Relaxed crystal structures

LiAgO (P-6m2), relaxed in r2SCAN:
{"group": "P-6m2", "cell": {"a": 3.272, "c": 4.158}, "sites": [["O", "1a", 0, 0, 0], ["Ag", "1b", 0, 0, 0.5], ["Li", "1c", "1/3", "2/3", 0]]}

NaLiAg2O2 (Ibam), relaxed in r2SCAN:
{"group": "Ibam", "cell": {"a": 5.802, "b": 10.357, "c": 5.44}, "sites": [["Na", "4a", 0, 0, 0.25], ["Li", "4b", 0.5, 0, 0.25], ["Ag", "8e", 0.25, 0.25, 0.25], ["O", "8j", 0.2834, 0.0923, 0]]}

KAgO (Cmme), relaxed in r2SCAN:
{"group": "Cmme", "cell": {"a": 7.19, "b": 6.017, "c": 5.533}, "sites": [["K", "4a", 0.25, 0, 0], ["Ag", "4d", 0, 0, 0.5], ["O", "4g", 0, 0.25, 0.2421]]}
